Relaxed structures: P4/mmm FePt(100) on P-62m Pt2Ge(10-10)

5 cells of FePt(100) on 2 of Pt2Ge(10-10), with [001] along [0001]; the film is strained by −1.6% and −4.3% in the plane and +3.2% along its normal. The learned potential PET-MAD placed the film on the substrate, for up to three pairs of terminations. DFT then relaxed up to 6 Å on each side of the interface, with the rest of the substrate held and the rest of the film rigid, and the same atoms of each slab alone.

The interface (25 Fe, 12 Ge and 49 Pt atoms), relaxed in r2SCAN+rVV10:
86
Lattice="3.548 0 0 0 13.423 0 0 0 38.4" pbc="T T F"
Pt 3.512 1.505 7.002
Ge 1.739 6.393 6.982
Pt 3.512 8.217 7.002
Ge 1.739 13.105 6.982
Pt 1.738 3.821 7.339
Pt 1.738 10.533 7.339
Pt 3.51 5.72 8.678
Pt 3.51 12.432 8.678
Ge 3.515 3.205 8.952
Ge 3.515 9.917 8.952
Pt 1.736 1.286 9.131
Pt 1.736 7.998 9.131
Pt 1.739 4.239 10.582
Pt 1.739 10.95 10.582
Ge 1.851 6.584 11.012
Ge 1.851 13.296 11.012
Pt 3.529 2.062 11.22
Pt 3.529 8.774 11.22
Pt 0.015 12.21 12.459
Pt 3.533 5.295 12.626
Ge 1.755 9.924 12.784
Ge 1.759 3.337 12.873
Pt 1.764 0.958 13.229
Pt 1.751 7.487 13.217
Pt 3.535 9.177 14.635
Pt 1.775 11.519 14.637
Ge 3.543 13.286 14.806
Ge 3.53 6.494 14.852
Pt 3.534 2.374 14.988
Pt 1.755 4.668 14.965
Pt 1.756 7.469 16.285
Ge 1.757 9.86 16.4
Pt 1.765 0.359 16.513
Ge 1.76 2.897 16.67
Pt 3.532 11.523 17.183
Pt 3.53 5.49 17.335
Fe 1.757 6.977 18.718
Fe 1.758 12.54 18.75
Fe 1.757 1.605 18.826
Fe 1.757 4.197 18.757
Fe 1.757 9.595 18.759
Pt 3.532 11.021 20.047
Pt 3.531 5.625 20.115
Pt 3.531 8.306 20.107
Pt 3.532 0.283 20.193
Pt 3.531 2.946 20.175
Fe 1.757 9.647 21.492
Fe 1.757 1.602 21.599
Fe 1.757 4.3 21.555
Fe 1.757 6.986 21.552
Fe 1.758 12.336 21.552
Pt 3.531 5.636 22.928
Pt 3.531 8.32 22.939
Pt 3.531 10.992 22.898
Pt 3.531 0.254 22.972
Pt 3.531 2.95 22.963
Fe 1.757 1.602 24.328
Fe 1.757 4.286 24.328
Fe 1.757 6.971 24.328
Fe 1.757 9.656 24.328
Fe 1.757 12.34 24.328
Pt 3.531 0.26 25.736
Pt 3.531 2.944 25.736
Pt 3.531 5.629 25.736
Pt 3.531 8.313 25.736
Pt 3.531 10.998 25.736
Fe 1.757 1.602 27.144
Fe 1.757 4.286 27.144
Fe 1.757 6.971 27.144
Fe 1.757 9.656 27.144
Fe 1.757 12.34 27.144
Pt 3.531 0.26 28.552
Pt 3.531 2.944 28.552
Pt 3.531 5.629 28.552
Pt 3.531 8.313 28.552
Pt 3.531 10.998 28.552
Fe 1.757 1.602 29.959
Fe 1.757 4.286 29.959
Fe 1.757 6.971 29.959
Fe 1.757 9.656 29.959
Fe 1.757 12.34 29.959
Pt 3.531 0.26 31.367
Pt 3.531 2.944 31.367
Pt 3.531 5.629 31.367
Pt 3.531 8.313 31.367
Pt 3.531 10.998 31.367

The strained slab of P4/mmm FePt(100) alone (25 Fe and 25 Pt atoms), relaxed in r2SCAN+rVV10:
50
Lattice="3.548 0 0 0 13.423 0 0 0 25.92" pbc="T T F"
Fe 1.766 1.571 6.842
Fe 1.766 4.255 6.842
Fe 1.766 6.94 6.842
Fe 1.766 9.625 6.842
Fe 1.766 12.309 6.842
Pt 3.54 0.229 8.021
Pt 3.54 2.913 8.021
Pt 3.54 5.598 8.021
Pt 3.54 8.282 8.021
Pt 3.54 10.967 8.021
Fe 1.766 1.571 9.422
Fe 1.766 4.255 9.422
Fe 1.766 6.94 9.422
Fe 1.766 9.624 9.422
Fe 1.766 12.309 9.422
Pt 3.541 0.228 10.859
Pt 3.541 2.912 10.859
Pt 3.541 5.597 10.859
Pt 3.541 8.282 10.859
Pt 3.541 10.966 10.859
Fe 1.767 1.57 12.256
Fe 1.767 4.254 12.256
Fe 1.767 6.939 12.256
Fe 1.767 9.623 12.256
Fe 1.767 12.308 12.256
Pt 3.541 0.227 13.664
Pt 3.541 2.912 13.664
Pt 3.541 5.596 13.664
Pt 3.541 8.281 13.664
Pt 3.541 10.966 13.664
Fe 1.767 1.57 15.072
Fe 1.767 4.254 15.072
Fe 1.767 6.939 15.072
Fe 1.767 9.623 15.072
Fe 1.767 12.308 15.072
Pt 3.541 0.227 16.48
Pt 3.541 2.912 16.48
Pt 3.541 5.596 16.48
Pt 3.541 8.281 16.48
Pt 3.541 10.966 16.48
Fe 1.767 1.57 17.888
Fe 1.767 4.254 17.888
Fe 1.767 6.939 17.888
Fe 1.767 9.623 17.888
Fe 1.767 12.308 17.888
Pt 3.541 0.227 19.296
Pt 3.541 2.912 19.296
Pt 3.541 5.596 19.296
Pt 3.541 8.281 19.296
Pt 3.541 10.966 19.296

The interface (25 Fe, 12 Ge and 49 Pt atoms), relaxed in r2SCAN+rVV10:
86
Lattice="3.548 0 0 0 13.423 0 0 0 38.4" pbc="T T F"
Pt 3.512 1.505 6.949
Ge 1.739 6.393 6.93
Pt 3.512 8.217 6.949
Ge 1.739 13.105 6.93
Pt 1.738 3.821 7.287
Pt 1.738 10.533 7.287
Pt 3.51 5.72 8.626
Pt 3.51 12.432 8.626
Ge 3.515 3.205 8.9
Ge 3.515 9.917 8.9
Pt 1.736 1.286 9.079
Pt 1.736 7.998 9.079
Pt 1.739 4.239 10.53
Pt 1.739 10.95 10.53
Ge 1.851 6.584 10.96
Ge 1.851 13.296 10.96
Pt 3.529 2.062 11.167
Pt 3.529 8.774 11.167
Pt 0.015 5.49 12.411
Pt 3.535 12.001 12.549
Ge 1.748 3.199 12.726
Ge 1.767 9.997 12.775
Pt 1.755 0.786 13.165
Pt 1.767 7.649 13.218
Pt 1.776 4.769 14.555
Pt 3.539 2.462 14.651
Ge 3.534 13.208 14.746
Ge 3.544 6.555 14.77
Pt 1.759 11.32 14.801
Pt 3.538 9.094 15.076
Pt 1.761 0.743 16.17
Ge 1.764 3.148 16.421
Pt 1.768 7.168 16.407
Ge 1.764 9.767 16.721
Pt 3.54 4.898 16.904
Pt 3.535 12.17 17.052
Pt 1.763 0.328 18.757
Pt 1.762 3.053 18.802
Pt 1.764 5.769 18.812
Pt 1.764 8.387 18.813
Pt 1.762 11.064 18.823
Fe 3.537 1.673 20.089
Fe 3.537 4.41 20.114
Fe 3.536 12.457 20.098
Fe 3.538 7.057 20.186
Fe 3.537 9.713 20.175
Pt 1.763 0.348 21.581
Pt 1.763 3.023 21.597
Pt 1.763 5.705 21.61
Pt 1.763 8.401 21.627
Pt 1.763 11.093 21.605
Fe 3.537 1.685 23.007
Fe 3.537 4.361 23.017
Fe 3.537 7.043 23.031
Fe 3.537 9.758 23.027
Fe 3.537 12.428 23.006
Pt 1.763 0.342 24.407
Pt 1.763 3.026 24.407
Pt 1.763 5.711 24.407
Pt 1.763 8.396 24.407
Pt 1.763 11.08 24.407
Fe 3.537 1.684 25.815
Fe 3.537 4.369 25.815
Fe 3.537 7.053 25.815
Fe 3.537 9.738 25.815
Fe 3.537 12.422 25.815
Pt 1.763 0.342 27.223
Pt 1.763 3.026 27.223
Pt 1.763 5.711 27.223
Pt 1.763 8.396 27.223
Pt 1.763 11.08 27.223
Fe 3.537 1.684 28.631
Fe 3.537 4.369 28.631
Fe 3.537 7.053 28.631
Fe 3.537 9.738 28.631
Fe 3.537 12.422 28.631
Pt 1.763 0.342 30.039
Pt 1.763 3.026 30.039
Pt 1.763 5.711 30.039
Pt 1.763 8.396 30.039
Pt 1.763 11.08 30.039
Fe 3.537 1.684 31.447
Fe 3.537 4.369 31.447
Fe 3.537 7.053 31.447
Fe 3.537 9.738 31.447
Fe 3.537 12.422 31.447

The strained slab of P4/mmm FePt(100) alone (25 Fe and 25 Pt atoms), relaxed in r2SCAN+rVV10:
50
Lattice="3.548 0 0 0 13.423 0 0 0 25.92" pbc="T T F"
Pt 1.765 0.315 6.67
Pt 1.765 2.999 6.67
Pt 1.765 5.684 6.67
Pt 1.765 8.368 6.67
Pt 1.765 11.053 6.67
Fe 3.539 1.657 7.961
Fe 3.539 4.341 7.961
Fe 3.539 7.026 7.961
Fe 3.539 9.711 7.961
Fe 3.539 12.395 7.961
Pt 1.765 0.314 9.46
Pt 1.765 2.999 9.46
Pt 1.765 5.683 9.46
Pt 1.765 8.368 9.46
Pt 1.765 11.052 9.46
Fe 3.539 1.656 10.862
Fe 3.539 4.341 10.862
Fe 3.539 7.025 10.862
Fe 3.539 9.71 10.862
Fe 3.539 12.395 10.862
Pt 1.766 0.314 12.256
Pt 1.766 2.998 12.256
Pt 1.766 5.683 12.256
Pt 1.766 8.368 12.256
Pt 1.766 11.052 12.256
Fe 3.54 1.656 13.664
Fe 3.54 4.341 13.664
Fe 3.54 7.025 13.664
Fe 3.54 9.71 13.664
Fe 3.54 12.394 13.664
Pt 1.766 0.314 15.072
Pt 1.766 2.998 15.072
Pt 1.766 5.683 15.072
Pt 1.766 8.368 15.072
Pt 1.766 11.052 15.072
Fe 3.54 1.656 16.48
Fe 3.54 4.341 16.48
Fe 3.54 7.025 16.48
Fe 3.54 9.71 16.48
Fe 3.54 12.394 16.48
Pt 1.766 0.314 17.888
Pt 1.766 2.998 17.888
Pt 1.766 5.683 17.888
Pt 1.766 8.368 17.888
Pt 1.766 11.052 17.888
Fe 3.54 1.656 19.296
Fe 3.54 4.341 19.296
Fe 3.54 7.025 19.296
Fe 3.54 9.71 19.296
Fe 3.54 12.394 19.296
